Relaxed point defects in Sn2Ti3O8 (R-3m)

Each is one defect in a periodic cell, named by the atoms that it adds and removes. Nearby atoms may have rearranged, and its site needn't be the most stable one. Unless it was free, the lattice is the bulk crystal's, which may come from another functional.

O in place of one Sn atom (O49Sn11Ti18, charge -3, atomic moments summing to 0.7 μB), loosely relaxed in r2SCAN+rVV10:
78
Lattice="-2.9327 -8.4659 6.5519 -8.7981 1.6932 6.5519 -8.7981 -1.6932 -6.5519" pbc="T T T"
Sn -6.449 -2.131 -2.871
Sn -8.714 -4.936 -2.143
O -7.487 -1.09 -1.166
O -10.23 -0.88 -1.115
O -13.254 -0.829 -1.066
O -10.313 -5.886 -0.99
O -11.725 -3.332 -0.997
O -4.316 -0.884 -0.993
O -8.845 -3.322 -0.892
O -5.903 -3.304 -0.93
Ti -11.752 -5.072 -0.057
Ti -13.254 -2.511 -0.06
Ti -4.384 -2.365 -0.013
Ti -10.289 -7.633 0.142
Ti -5.772 -5.044 0.066
Ti -10.321 -2.513 0.099
Ti -16.224 -2.424 0.124
Ti -13.235 -7.628 0.194
Ti -7.38 -2.527 0.243
O -14.716 -6.735 1.012
O -16.223 -4.167 1.002
O -13.161 -4.117 1.038
O -17.643 -1.77 1.031
O -14.642 -1.632 0.998
O -8.827 -1.578 1.037
O -13.412 -9.177 1.095
O -10.068 -9.191 1.091
O -8.767 -6.792 1.078
O -11.735 -6.69 1.073
O -4.469 -4.197 1.106
O -10.375 -4.117 1.134
O -11.749 -1.682 1.058
O -5.917 -1.691 1.133
O -2.948 -1.633 1.066
O -7.272 -4.183 1.153
Sn -5.946 0.183 2.132
Sn -14.698 -4.986 2.198
Sn -11.678 0.099 2.185
Sn -8.854 -5.088 2.279
O -16.185 -2.178 3.342
Sn -14.696 -8.438 4.29
Sn -11.802 -3.25 4.311
Sn -5.812 -3.304 4.323
O -8.782 -6.514 5.342
O -11.771 -6.748 5.382
O -14.693 -6.634 5.441
O -10.234 -4.162 5.385
O -7.398 -4.162 5.419
O -17.603 -6.702 5.543
O -5.833 -6.7 5.523
O -16.072 -4.197 5.531
O -13.298 -4.186 5.477
O -4.323 -4.194 5.508
O -11.781 -1.572 5.548
O -8.826 -1.609 5.532
O -5.871 -1.55 5.483
O -10.347 0.876 5.53
O -7.286 0.885 5.546
O -2.933 -6.656 5.613
Ti -11.672 -8.479 6.268
Ti -10.211 -5.904 6.308
Ti -7.375 -5.884 6.374
Ti -16.134 -5.868 6.497
Ti -13.174 -5.937 6.532
Ti -8.811 -3.314 6.468
Ti -17.613 -8.39 6.577
Ti -5.872 -8.382 6.559
Ti -10.264 -0.758 6.64
O -10.318 -7.559 7.359
O -8.849 -5.03 7.435
O -13.11 -7.559 7.477
O -7.348 -7.479 7.512
O -14.625 -5.061 7.541
O -11.728 -5.127 7.476
O -16.138 -7.517 7.566
O -10.21 -2.486 7.58
Sn -11.694 -3.435 8.729
Sn -11.747 -6.681 10.97

Ti in place of one O atom (O47Sn12Ti19, charge +2), loosely relaxed in r2SCAN+rVV10:
78
Lattice="-2.9327 -8.4659 6.5519 -8.7981 1.6932 6.5519 -8.7981 -1.6932 -6.5519" pbc="T T T"
Sn -8.721 -1.692 -4.35
Sn -8.781 -4.88 -2.318
O -10.297 -5.912 -1.177
O -13.161 -0.861 -1.187
O -11.691 -3.39 -1.015
O -8.784 -3.267 -0.981
O -10.157 -0.879 -0.977
O -5.852 -3.339 -0.896
O -7.382 -0.868 -0.911
O -4.341 -0.886 -0.857
Ti -10.339 -7.605 -0.369
Ti -13.219 -2.605 -0.05
Ti -13.219 -7.596 0.032
Ti -11.698 -5.077 -0.021
Ti -10.254 -2.514 0.032
Ti -5.874 -5.072 0.065
Ti -7.325 -2.541 0.127
Ti -2.907 -0.01 0.149
Ti -4.394 -2.569 0.152
Ti -8.809 0.021 0.151
O -14.647 -1.613 0.825
O -10.063 -9.237 0.89
O -8.774 -6.976 0.926
O -11.63 -6.819 0.89
O -13.114 -4.186 1.015
O -17.554 -1.725 1.03
O -11.776 -1.734 1.037
O -13.168 -9.27 1.078
O -14.602 -6.84 1.121
O -16.153 -4.158 1.068
O -10.331 -4.228 1.056
O -7.309 -4.241 1.101
O -4.482 -4.242 1.145
O -8.817 -1.706 1.1
O -2.893 -1.713 1.13
O -5.876 -1.794 1.194
Sn -12.114 0.178 1.67
Ti -8.558 -8.603 1.854
Sn -8.844 -5.098 2.239
Sn -14.633 -5.027 2.256
Sn -5.859 -0.006 2.353
Sn -14.467 -8.523 4.216
Sn -5.91 -3.458 4.341
Sn -11.704 -3.358 4.374
Sn -8.766 -8.501 4.626
O -17.57 -6.773 5.237
O -7.384 0.752 5.324
O -14.621 -6.783 5.429
O -2.974 -6.745 5.377
O -16.053 -4.143 5.375
O -13.245 -4.26 5.535
O -4.336 -4.281 5.524
O -5.859 -1.64 5.453
O -11.7 -6.783 5.649
O -5.878 -6.797 5.648
O -8.787 -6.728 5.634
O -10.21 -4.292 5.603
O -7.393 -4.306 5.606
O -8.831 -1.739 5.578
O -11.751 -1.634 5.61
O -10.394 0.78 5.564
Ti -17.63 -8.543 6.059
Ti -16.082 -5.872 6.11
Ti -13.151 -5.844 6.61
Ti -8.802 -3.391 6.609
Ti -10.272 -0.866 6.597
Ti -7.341 -0.864 6.556
Ti -10.256 -5.926 6.655
Ti -7.319 -5.927 6.688
O -14.738 -5.137 7.454
O -13.21 -7.583 7.654
O -10.353 -7.578 7.733
O -7.227 -7.572 7.745
O -11.758 -5.151 7.69
O -8.788 -5.083 7.658
O -10.171 -2.5 7.683
Sn -11.705 -3.355 8.877
Sn -11.962 -6.869 10.757

Ti in place of one O atom (O47Sn12Ti19, charge +4), loosely relaxed in r2SCAN+rVV10:
78
Lattice="-2.9327 -8.4659 6.5519 -8.7981 1.6932 6.5519 -8.7981 -1.6932 -6.5519" pbc="T T T"
Sn -8.786 -1.757 -4.308
Sn -8.824 -4.849 -2.35
O -10.292 -5.913 -1.156
O -13.177 -0.862 -1.223
O -11.693 -3.386 -0.992
O -8.791 -3.264 -0.982
O -10.164 -0.879 -0.967
O -5.858 -3.368 -0.904
O -7.388 -0.874 -0.924
O -4.341 -0.893 -0.874
Ti -10.349 -7.572 -0.383
Ti -13.209 -2.591 -0.061
Ti -11.722 -5.062 0.041
Ti -10.245 -2.522 0.031
Ti -13.224 -7.593 0.056
Ti -5.838 -5.044 0.076
Ti -7.321 -2.546 0.114
Ti -4.389 -2.539 0.146
Ti -8.809 0.005 0.145
Ti -2.894 0 0.14
O -14.642 -1.537 0.787
O -11.595 -6.823 0.906
O -10.008 -9.287 0.971
O -8.71 -6.98 0.995
O -13.114 -4.167 1.033
O -17.539 -1.719 0.991
O -11.784 -1.722 1.049
O -13.164 -9.279 1.077
O -14.596 -6.847 1.146
O -7.304 -4.26 1.071
O -4.489 -4.253 1.134
O -10.323 -4.22 1.072
O -16.15 -4.143 1.077
O -8.808 -1.706 1.097
O -2.893 -1.717 1.107
O -5.875 -1.804 1.177
Sn -12.051 0.138 1.804
Ti -8.638 -8.542 1.885
Sn -14.633 -5.023 2.281
Sn -8.825 -5.006 2.303
Sn -5.853 -0.023 2.355
Sn -14.441 -8.553 4.169
Sn -5.894 -3.466 4.354
Sn -11.713 -3.375 4.372
Sn -8.773 -8.485 4.645
O -7.368 0.769 5.247
O -17.59 -6.761 5.301
O -16.065 -4.155 5.302
O -14.632 -6.775 5.371
O -2.95 -6.744 5.4
O -5.85 -1.636 5.481
O -10.398 0.785 5.547
O -11.718 -6.789 5.648
O -8.788 -6.719 5.638
O -13.255 -4.27 5.554
O -10.206 -4.297 5.604
O -7.384 -4.301 5.631
O -4.328 -4.28 5.559
O -8.81 -1.735 5.574
O -11.757 -1.638 5.6
O -5.867 -6.782 5.654
Ti -17.66 -8.588 5.976
Ti -16.042 -5.818 6.019
Ti -13.141 -5.872 6.586
Ti -8.828 -3.417 6.595
Ti -10.277 -0.876 6.557
Ti -7.35 -0.907 6.571
Ti -10.258 -5.947 6.683
Ti -7.313 -5.926 6.702
O -14.802 -5.179 7.405
O -13.224 -7.579 7.654
O -10.356 -7.584 7.734
O -7.225 -7.582 7.733
O -11.774 -5.157 7.676
O -8.8 -5.085 7.666
O -10.171 -2.492 7.668
Sn -11.689 -3.358 8.875
Sn -11.993 -6.846 10.727

Ti in place of one O atom (O47Sn12Ti19, charge +6), loosely relaxed in r2SCAN+rVV10:
78
Lattice="-2.9327 -8.4659 6.5519 -8.7981 1.6932 6.5519 -8.7981 -1.6932 -6.5519" pbc="T T T"
Sn -8.812 -1.531 -4.146
Sn -8.916 -5.24 -2.342
O -5.778 -3.426 -1.266
O -8.843 -3.298 -1.254
O -7.446 -0.903 -1.174
O -11.869 -3.434 -1.126
O -10.204 -0.94 -1.133
O -10.405 -6.02 -1.04
O -13.381 -0.944 -1.011
O -4.302 -0.854 -1.045
Ti -7.21 -2.664 -0.459
Ti -10.413 -2.687 -0.361
Ti -4.375 -2.54 -0.093
Ti -10.276 -7.652 0.029
Ti -11.777 -5.169 0.015
Ti -13.179 -2.525 0.135
Ti -2.96 -0.003 0.079
Ti -13.238 -7.658 0.206
Ti -16.218 -2.568 0.682
O -7.313 -4.124 0.781
O -5.969 -1.834 0.827
O -4.494 -4.195 0.942
O -10.31 -4.125 0.885
O -11.673 -1.797 0.928
O -8.803 -6.841 0.997
O -13.182 -4.194 1.032
O -2.984 -1.762 1.016
O -10.221 -9.333 1.051
O -11.735 -6.762 1.088
O -13.327 -9.294 1.181
O -14.703 -6.892 1.184
O -14.642 -1.701 1.159
O -16.202 -4.249 1.292
O -17.668 -1.741 1.313
Sn -6.042 -0.121 1.935
Sn -8.774 -5.019 2.098
Sn -11.614 0.014 2.15
Sn -14.542 -5.164 2.405
Sn -11.704 -3.391 4.241
Sn -14.838 -8.503 4.279
Sn -8.686 -8.365 4.251
Sn -5.829 -3.74 4.292
Ti -7.216 -0.776 4.512
O -11.735 -6.688 5.329
O -16.09 -4.3 5.395
O -13.259 -4.273 5.415
O -5.964 -1.61 5.416
O -7.303 0.704 5.444
O -14.71 -6.718 5.452
O -8.768 -6.677 5.539
O -10.145 -4.22 5.484
O -11.661 -1.597 5.465
O -17.634 -6.83 5.562
O -3.007 -6.709 5.607
O -7.355 -4.266 5.632
O -4.383 -4.337 5.591
O -8.605 -1.577 5.606
O -10.301 0.843 5.631
O -5.892 -6.787 5.665
Ti -11.77 -8.303 6.151
Ti -16.168 -5.867 6.418
Ti -13.256 -5.907 6.472
Ti -10.279 -5.881 6.507
Ti -14.632 -3.414 6.478
Ti -7.351 -5.944 6.637
Ti -8.817 -3.448 6.584
Ti -10.344 -0.834 6.58
Ti -17.51 -8.404 6.695
O -13.083 -7.629 7.401
O -10.43 -7.639 7.416
O -11.757 -5.165 7.511
O -14.668 -5.056 7.475
O -16.16 -7.582 7.607
O -8.873 -5.072 7.584
O -10.172 -2.483 7.559
O -7.358 -7.645 7.705
Sn -11.768 -3.394 8.707
Sn -11.981 -6.566 10.865

Ti in place of one O atom (O47Sn12Ti19, charge +3, atomic moments summing to 0.9 μB), loosely relaxed in r2SCAN+rVV10:
78
Lattice="-2.9327 -8.4659 6.5519 -8.7981 1.6932 6.5519 -8.7981 -1.6932 -6.5519" pbc="T T T"
Sn -8.713 -1.695 -4.358
Sn -8.797 -4.863 -2.334
O -10.297 -5.919 -1.183
O -13.174 -0.869 -1.217
O -11.688 -3.385 -1.024
O -8.782 -3.26 -0.987
O -10.154 -0.875 -0.979
O -5.856 -3.352 -0.893
O -7.381 -0.866 -0.904
O -4.344 -0.885 -0.848
Ti -10.335 -7.594 -0.381
Ti -13.212 -2.596 -0.087
Ti -13.22 -7.591 0.033
Ti -11.711 -5.07 -0.012
Ti -10.25 -2.517 0.026
Ti -5.855 -5.056 0.072
Ti -7.329 -2.538 0.12
Ti -8.815 0.009 0.148
Ti -4.394 -2.541 0.158
Ti -2.898 -0.001 0.163
O -14.64 -1.58 0.8
O -10.043 -9.257 0.891
O -8.755 -6.98 0.919
O -11.613 -6.813 0.882
O -13.111 -4.178 0.998
O -10.329 -4.227 1.04
O -17.537 -1.721 1.014
O -11.778 -1.74 1.026
O -13.167 -9.266 1.081
O -14.592 -6.837 1.135
O -7.307 -4.256 1.074
O -4.493 -4.249 1.138
O -16.143 -4.145 1.075
O -8.817 -1.707 1.099
O -2.897 -1.713 1.133
O -5.878 -1.804 1.195
Sn -12.078 0.142 1.73
Ti -8.561 -8.595 1.878
Sn -8.845 -5.104 2.227
Sn -14.612 -5.015 2.267
Sn -5.861 -0.018 2.36
Sn -14.454 -8.53 4.199
Sn -5.922 -3.47 4.341
Sn -11.702 -3.365 4.379
Sn -8.768 -8.481 4.646
O -17.579 -6.773 5.25
O -16.058 -4.153 5.34
O -7.372 0.765 5.285
O -14.626 -6.773 5.405
O -2.965 -6.745 5.386
O -4.338 -4.285 5.526
O -5.86 -1.64 5.459
O -13.246 -4.264 5.553
O -10.208 -4.29 5.621
O -7.392 -4.301 5.633
O -8.824 -1.735 5.592
O -11.752 -1.637 5.621
O -10.398 0.784 5.575
O -11.705 -6.78 5.66
O -5.882 -6.79 5.662
O -8.789 -6.72 5.662
Ti -17.646 -8.563 6.023
Ti -16.073 -5.847 6.067
Ti -13.153 -5.862 6.595
Ti -8.824 -3.41 6.613
Ti -10.279 -0.871 6.592
Ti -7.346 -0.888 6.572
Ti -10.255 -5.942 6.696
Ti -7.317 -5.924 6.713
O -14.777 -5.152 7.427
O -13.213 -7.58 7.651
O -10.36 -7.58 7.746
O -11.774 -5.156 7.689
O -8.794 -5.079 7.683
O -10.169 -2.493 7.693
O -7.224 -7.573 7.758
Sn -11.708 -3.359 8.881
Sn -11.985 -6.864 10.75

Ti in place of one O atom (O47Sn12Ti19, charge +5, atomic moments summing to 0.7 μB), loosely relaxed in r2SCAN+rVV10:
78
Lattice="-2.9327 -8.4659 6.5519 -8.7981 1.6932 6.5519 -8.7981 -1.6932 -6.5519" pbc="T T T"
Sn -8.824 -1.788 -4.304
Sn -8.851 -4.83 -2.393
O -10.273 -5.92 -1.16
O -13.176 -0.846 -1.163
O -11.697 -3.387 -0.995
O -8.797 -3.251 -1.013
O -5.852 -3.36 -0.933
O -10.196 -0.858 -0.929
O -7.416 -0.858 -0.928
O -4.33 -0.881 -0.932
Ti -14.796 -0.179 -0.588
Ti -10.349 -7.575 -0.392
Ti -13.224 -2.613 -0.074
Ti -13.22 -7.587 0.047
Ti -11.712 -5.063 0.044
Ti -10.235 -2.533 0.017
Ti -5.798 -5.004 0.075
Ti -7.315 -2.544 0.09
Ti -4.377 -2.51 0.1
Ti -2.88 0.014 0.114
Ti -8.806 -0.001 0.166
O -14.672 -1.561 0.78
O -11.576 -6.832 0.901
O -9.999 -9.327 0.978
O -8.677 -6.984 1.007
O -7.301 -4.25 1.036
O -13.108 -4.179 1.034
O -17.545 -1.719 0.96
O -13.159 -9.287 1.053
O -16.151 -4.157 1.113
O -10.306 -4.223 1.06
O -4.474 -4.221 1.118
O -11.777 -1.766 1.093
O -5.866 -1.791 1.134
O -8.799 -1.726 1.091
O -2.893 -1.709 1.069
O -14.582 -6.854 1.153
Sn -12.049 0.113 1.679
Ti -8.675 -8.534 1.901
Sn -14.608 -5.04 2.301
Sn -8.8 -4.952 2.313
Sn -5.82 -0.043 2.357
Sn -14.465 -8.526 4.2
Sn -5.901 -3.488 4.358
Sn -11.698 -3.403 4.366
Sn -8.801 -8.442 4.694
O -16.04 -4.132 5.231
O -7.372 0.728 5.182
O -17.549 -6.791 5.386
O -2.933 -6.752 5.388
O -14.663 -6.796 5.465
O -5.848 -1.656 5.483
O -10.395 0.785 5.509
O -5.867 -6.764 5.647
O -13.243 -4.281 5.561
O -10.216 -4.31 5.635
O -4.315 -4.284 5.555
O -8.806 -1.762 5.571
O -11.754 -1.637 5.558
O -11.732 -6.784 5.695
O -8.805 -6.694 5.671
O -7.384 -4.298 5.653
Ti -16.044 -5.727 6.011
Ti -10.279 -0.88 6.517
Ti -13.147 -5.852 6.621
Ti -8.848 -3.434 6.612
Ti -7.364 -0.961 6.595
Ti -10.266 -5.948 6.741
Ti -7.309 -5.917 6.723
O -14.82 -5.129 7.405
O -13.205 -7.579 7.724
O -7.216 -7.593 7.716
O -11.787 -5.15 7.719
O -8.799 -5.085 7.699
O -10.18 -2.476 7.662
O -10.356 -7.597 7.762
Sn -11.69 -3.322 8.889
Sn -12.009 -6.831 10.68

Ti in place of one Sn atom (O48Sn11Ti19, charge +2), loosely relaxed in r2SCAN+rVV10:
78
Lattice="-2.9327 -8.4659 6.5519 -8.7981 1.6932 6.5519 -8.7981 -1.6932 -6.5519" pbc="T T T"
Ti -8.797 -1.686 -5.938
Sn -8.809 -5.097 -2.3
O -10.342 -6.016 -1.074
O -11.748 -3.394 -1.059
O -8.798 -3.316 -1.127
O -13.315 -0.87 -1.072
O -10.207 -0.881 -1.123
O -7.386 -0.876 -1.107
O -4.284 -0.864 -1.052
O -5.842 -3.383 -1.047
Ti -10.252 -2.529 -0.11
Ti -7.339 -2.542 -0.088
Ti -11.711 -5.058 -0.007
Ti -13.172 -2.539 -0.008
Ti -4.426 -2.545 0.019
Ti -13.254 -7.533 0.07
Ti -10.203 -7.539 0.06
Ti -16.088 -2.631 0.069
Ti -14.566 0.01 0.057
Ti -3.028 0.006 0.062
O -8.801 -1.697 0.925
O -11.725 -6.734 1.01
O -13.138 -4.201 1.002
O -10.313 -4.192 0.975
O -7.267 -4.183 0.981
O -4.457 -4.197 1.02
O -11.724 -1.756 0.979
O -5.872 -1.753 0.998
O -14.626 -1.71 1.009
O -2.961 -1.705 1.025
O -14.668 -6.84 1.093
O -8.783 -6.825 1.059
O -16.19 -4.202 1.095
O -13.261 -9.27 1.172
O -10.19 -9.268 1.16
O -17.591 -1.763 1.172
Sn -8.78 -5.011 2.211
Sn -11.672 -0.018 2.207
Sn -5.923 -0.031 2.229
Sn -14.627 -5.058 2.27
Sn -14.682 -8.472 4.251
Sn -8.782 -8.463 4.266
Sn -11.717 -3.375 4.312
Sn -5.872 -3.391 4.317
O -11.717 -6.753 5.51
O -14.678 -6.707 5.477
O -8.783 -6.699 5.51
O -16.076 -4.28 5.476
O -13.251 -4.265 5.481
O -10.198 -4.251 5.524
O -7.386 -4.26 5.541
O -4.342 -4.314 5.497
O -11.686 -1.591 5.512
O -5.911 -1.602 5.497
O -17.609 -6.781 5.581
O -5.865 -6.774 5.604
O -8.804 -1.691 5.612
O -2.939 -6.905 5.701
O -10.153 0.911 5.714
O -7.452 0.91 5.703
Ti -11.733 -8.47 6.469
Ti -16.097 -5.912 6.48
Ti -13.189 -5.925 6.517
Ti -7.368 -5.93 6.532
Ti -14.662 -3.383 6.512
Ti -8.82 -3.416 6.544
Ti -10.279 -5.945 6.568
Ti -10.309 -0.931 6.628
O -13.127 -7.593 7.536
O -14.654 -5.075 7.52
O -16.17 -7.584 7.613
O -10.339 -7.595 7.565
O -7.288 -7.588 7.641
O -11.738 -5.165 7.59
O -8.809 -5.09 7.569
O -10.21 -2.515 7.656
Sn -11.782 -3.415 8.791
Sn -11.734 -6.774 10.747

Sn in place of one O atom (O47Sn13Ti18, charge +2), loosely relaxed in r2SCAN+rVV10:
78
Lattice="-2.9327 -8.4659 6.5519 -8.7981 1.6932 6.5519 -8.7981 -1.6932 -6.5519" pbc="T T T"
Sn -8.642 -1.665 -4.392
Sn -8.875 -4.888 -2.342
O -13.203 -0.88 -1.266
O -10.297 -5.928 -1.084
O -11.714 -3.388 -1.027
O -5.893 -3.352 -0.951
O -8.794 -3.268 -1.015
O -10.163 -0.888 -1.034
O -4.399 -0.839 -0.965
O -7.402 -0.877 -0.928
Ti -10.297 -7.568 -0.172
Ti -11.748 -5.044 0.012
Ti -10.256 -2.553 -0.021
Ti -13.198 -2.495 -0.028
Ti -4.425 -2.501 0.014
Ti -8.812 0 0.034
Ti -13.217 -7.588 0.066
Ti -7.349 -2.563 0.144
Ti -2.944 0.036 0.157
O -14.662 -1.529 0.772
O -9.979 -9.297 0.933
O -8.707 -7.02 0.962
O -11.652 -6.778 0.977
O -7.312 -4.261 1.048
O -10.333 -4.222 1.043
O -13.136 -4.139 1.019
O -17.56 -1.699 0.983
O -11.759 -1.741 1.009
O -13.211 -9.275 1.094
O -4.514 -4.215 1.073
O -16.18 -4.109 1.087
O -5.893 -1.793 1.14
O -8.856 -1.698 1.081
O -2.963 -1.691 1.074
O -14.614 -6.819 1.158
Sn -8.824 -5.2 2.181
Sn -14.636 -4.989 2.267
Sn -5.886 -0.034 2.336
Sn -11.204 -0.394 2.538
Sn -14.472 -8.54 4.162
Sn -11.713 -3.427 4.41
Sn -5.923 -3.443 4.368
Sn -8.885 -8.367 4.558
O -17.638 -6.735 5.208
O -7.426 0.766 5.233
O -14.62 -6.752 5.332
O -16.084 -4.118 5.286
O -2.944 -6.738 5.521
O -4.35 -4.285 5.55
O -5.873 -1.629 5.482
O -11.716 -6.767 5.648
O -13.264 -4.286 5.554
O -10.231 -4.27 5.65
O -8.854 -1.724 5.586
O -11.764 -1.618 5.57
O -10.425 0.82 5.563
O -8.815 -6.657 5.69
O -5.896 -6.748 5.663
O -7.412 -4.263 5.652
Ti -17.682 -8.526 5.924
Ti -16.094 -5.841 5.96
Ti -7.349 -0.892 6.52
Ti -14.632 -3.369 6.56
Ti -8.866 -3.382 6.648
Ti -10.289 -0.821 6.595
Ti -13.217 -5.95 6.657
Ti -10.288 -5.938 6.747
Ti -7.337 -5.878 6.704
O -14.823 -5.167 7.391
O -13.214 -7.616 7.622
O -10.376 -7.58 7.738
O -7.263 -7.567 7.737
O -11.826 -5.152 7.706
O -8.819 -5.04 7.713
O -10.219 -2.455 7.693
Sn -16.714 -7.299 8.271
Sn -11.781 -3.327 8.854
Sn -11.993 -6.743 10.801

Sn in place of one O atom (O47Sn13Ti18, charge +4), loosely relaxed in r2SCAN+rVV10:
78
Lattice="-2.9327 -8.4659 6.5519 -8.7981 1.6932 6.5519 -8.7981 -1.6932 -6.5519" pbc="T T T"
Sn -8.701 -1.705 -4.354
Sn -8.903 -4.884 -2.404
O -13.239 -0.86 -1.179
O -10.266 -5.949 -1.1
O -8.794 -3.268 -1.066
O -10.187 -0.878 -1.061
O -11.722 -3.406 -1.036
O -5.863 -3.344 -0.975
O -7.435 -0.873 -1.01
O -4.338 -0.857 -1.012
Ti -14.838 -0.14 -0.536
Ti -10.312 -7.572 -0.234
Ti -10.258 -2.549 -0.079
Ti -5.774 -4.999 0.021
Ti -13.206 -2.528 -0.048
Ti -4.392 -2.488 0.026
Ti -8.852 0.008 0.03
Ti -13.218 -7.573 0.052
Ti -11.736 -5.048 0.051
Ti -7.347 -2.564 0.086
O -14.687 -1.576 0.809
O -9.969 -9.307 0.988
O -8.674 -7.002 0.991
O -11.623 -6.798 0.966
O -13.114 -4.163 1.036
O -10.306 -4.215 1.02
O -7.308 -4.242 1.006
O -11.752 -1.762 0.989
O -17.549 -1.712 0.983
O -8.843 -1.697 1.03
O -13.197 -9.275 1.094
O -16.18 -4.163 1.131
O -4.487 -4.189 1.087
O -5.891 -1.767 1.076
O -2.941 -1.689 1.062
O -14.61 -6.84 1.151
Sn -8.192 -8.791 1.993
Sn -8.807 -5.102 2.208
Sn -14.603 -5.027 2.299
Sn -5.877 -0.043 2.324
Sn -11.355 -0.329 2.413
Sn -14.559 -8.496 4.199
Sn -5.911 -3.454 4.361
Sn -11.702 -3.419 4.383
Sn -8.843 -8.38 4.705
O -16.062 -4.125 5.214
O -7.394 0.752 5.21
O -17.565 -6.785 5.366
O -14.679 -6.735 5.433
O -2.917 -6.753 5.494
O -13.249 -4.277 5.546
O -5.868 -1.654 5.504
O -11.741 -6.758 5.637
O -8.822 -6.638 5.628
O -10.237 -4.289 5.634
O -4.33 -4.291 5.551
O -8.829 -1.75 5.589
O -11.748 -1.622 5.559
O -10.391 0.816 5.55
O -5.875 -6.75 5.652
O -7.403 -4.274 5.651
Ti -16.101 -5.7 6.03
Ti -13.226 -5.924 6.617
Ti -8.877 -3.429 6.611
Ti -7.35 -0.98 6.597
Ti -10.275 -0.846 6.573
Ti -5.818 -8.427 6.698
Ti -7.323 -5.893 6.711
Ti -10.319 -5.94 6.763
O -14.812 -5.089 7.397
O -13.208 -7.609 7.612
O -10.371 -7.605 7.694
O -7.265 -7.589 7.69
O -11.818 -5.156 7.705
O -8.826 -5.081 7.695
O -10.208 -2.468 7.677
Sn -11.741 -3.326 8.869
Sn -11.987 -6.754 10.764

Sn in place of one O atom (O47Sn13Ti18, charge -2), loosely relaxed in r2SCAN+rVV10:
78
Lattice="-2.9327 -8.4659 6.5519 -8.7981 1.6932 6.5519 -8.7981 -1.6932 -6.5519" pbc="T T T"
Sn -8.809 -1.679 -4.358
Sn -8.822 -4.956 -2.149
O -10.339 -5.956 -1.064
O -13.258 -0.889 -1.062
O -4.341 -0.883 -1.084
O -11.739 -3.391 -0.98
O -5.88 -3.356 -1.023
O -8.807 -3.295 -0.808
O -10.191 -0.9 -0.805
O -7.415 -0.893 -0.808
Ti -4.393 -2.559 -0.061
Ti -10.253 -7.603 0.003
Ti -11.763 -5.088 -0.017
Ti -13.206 -2.558 -0.023
Ti -2.957 -0.001 0.003
Ti -10.286 -2.557 0.205
Ti -7.307 -2.556 0.205
Ti -8.799 0.028 0.2
O -4.408 -4.22 0.946
O -13.269 -9.29 1.023
O -10.197 -9.269 1.042
O -14.672 -6.868 1.037
O -11.753 -6.807 0.985
O -8.789 -6.835 1.021
O -16.194 -4.178 1.043
O -13.197 -4.232 1.004
O -17.597 -1.742 1.033
O -14.689 -1.681 0.994
O -2.904 -1.697 0.975
O -10.433 -4.327 1.119
O -7.156 -4.314 1.089
O -11.892 -1.792 1.122
O -5.702 -1.796 1.101
Sn -14.692 -5.104 2.206
Sn -8.773 -4.984 2.275
Sn -5.97 -0.051 2.282
Sn -11.631 -0.017 2.276
Sn -8.791 -1.689 2.453
Sn -11.665 -3.355 4.247
Sn -5.904 -3.385 4.297
Sn -14.567 -8.544 4.401
Sn -8.905 -8.526 4.402
O -13.26 -4.264 5.401
O -10.16 -4.226 5.448
O -11.685 -1.606 5.441
O -17.603 -6.77 5.538
O -11.711 -6.795 5.522
O -5.881 -6.782 5.522
O -14.667 -6.713 5.45
O -8.798 -6.699 5.467
O -2.928 -6.706 5.493
O -16.084 -4.26 5.451
O -7.385 -4.265 5.494
O -4.361 -4.301 5.475
O -8.786 -1.675 5.538
O -5.902 -1.615 5.473
O -10.325 0.821 5.478
O -7.265 0.827 5.492
Ti -13.189 -5.912 6.443
Ti -14.645 -3.387 6.444
Ti -10.277 -5.907 6.482
Ti -4.394 -5.941 6.484
Ti -8.778 -3.379 6.535
Ti -10.257 -0.831 6.521
Ti -7.332 -0.823 6.536
Ti -17.569 -8.451 6.559
Ti -16.125 -5.915 6.576
Ti -7.337 -5.945 6.572
O -14.646 -5.067 7.487
O -11.723 -5.088 7.492
O -8.785 -5.048 7.533
O -16.181 -7.571 7.575
O -7.281 -7.592 7.572
O -13.178 -7.422 7.638
O -10.274 -7.421 7.645
O -10.191 -2.491 7.574
Sn -11.73 -3.385 8.718
Sn -11.724 -6.788 10.854
